Relaxed point defects in MgVSi2O6 (C2/c)

Each is one defect in a periodic cell, named by the atoms that it adds and removes. Nearby atoms may have rearranged, and its site needn't be the most stable one. Unless it was free, the lattice is the bulk crystal's, which may come from another functional.

One O vacancy (Mg8O47Si16V8), relaxed in r2SCAN:
79
Lattice="-10.1151 0 0.0338 -1.9449 8.8376 4.9353 0 17.6753 0" pbc="T T T"
O -1.79 4.164 0.572
O -6.83 8.535 0.641
O -1.771 13.013 0.596
O -6.843 17.369 0.628
O -4.112 2.19 0.762
O -9.278 6.482 0.807
O -4.148 10.992 0.781
O -9.229 15.374 0.772
O -4.177 5.296 0.864
O -9.196 9.701 0.875
O -4.159 14.131 0.866
O -9.203 18.563 0.905
Si -8.494 5.111 1.042
Si -3.359 9.63 1.001
Si -8.435 14.009 0.992
Si -3.327 18.503 0.994
Mg -0.463 2.383 1.145
V -5.556 12.461 1.221
V -5.543 3.625 1.258
Mg -5.61 6.704 1.266
V -10.6 8.041 1.268
Mg -10.587 11.165 1.281
Mg -5.556 15.571 1.256
V -10.585 16.892 1.258
Si -2.681 5.227 1.471
Si -7.715 9.614 1.527
Si -2.666 14.077 1.485
Si -7.706 18.456 1.516
O -1.863 9.705 1.616
O -6.947 14.111 1.628
O -1.827 18.6 1.616
O -6.996 5.228 1.653
O -1.891 6.586 1.696
O -6.916 10.968 1.75
O -1.876 15.439 1.717
O -6.884 19.794 1.73
O -9.376 3.986 1.905
O -4.252 8.565 1.888
O -9.325 12.962 1.916
O -4.224 17.453 1.887
O -7.813 9.072 3.095
O -2.744 13.547 3.061
O -7.795 17.93 3.098
O -2.758 22.376 3.051
O -5.175 6.675 3.242
O -5.094 15.542 3.234
O -10.16 11.048 3.263
O -5.129 12.4 3.306
O -5.119 21.202 3.345
O -10.198 7.94 3.357
O -10.182 16.842 3.363
Si -4.349 8.02 3.457
Si -9.392 12.424 3.491
Si -4.298 16.907 3.456
Si -9.524 21.027 3.53
V -1.461 9.598 3.702
Mg -6.496 10.935 3.723
V -6.513 14.048 3.71
Mg -1.464 15.374 3.712
V -11.418 18.63 3.709
Mg -6.511 19.748 3.728
V -6.567 22.826 3.729
Mg -1.465 24.143 3.689
Si -3.643 12.475 3.929
Si -8.708 8.005 3.981
Si -8.69 16.868 3.989
Si -3.629 21.311 3.961
O -2.856 7.935 4.082
O -2.842 11.114 4.135
O -7.896 12.378 4.104
O -2.796 16.889 4.068
O -7.963 21.131 4.088
O -7.926 15.493 4.199
O -2.788 19.975 4.186
O -7.921 24.322 4.206
O -5.205 9.111 4.359
O -10.312 13.45 4.391
O -5.213 17.95 4.354
O -10.317 22.27 4.372
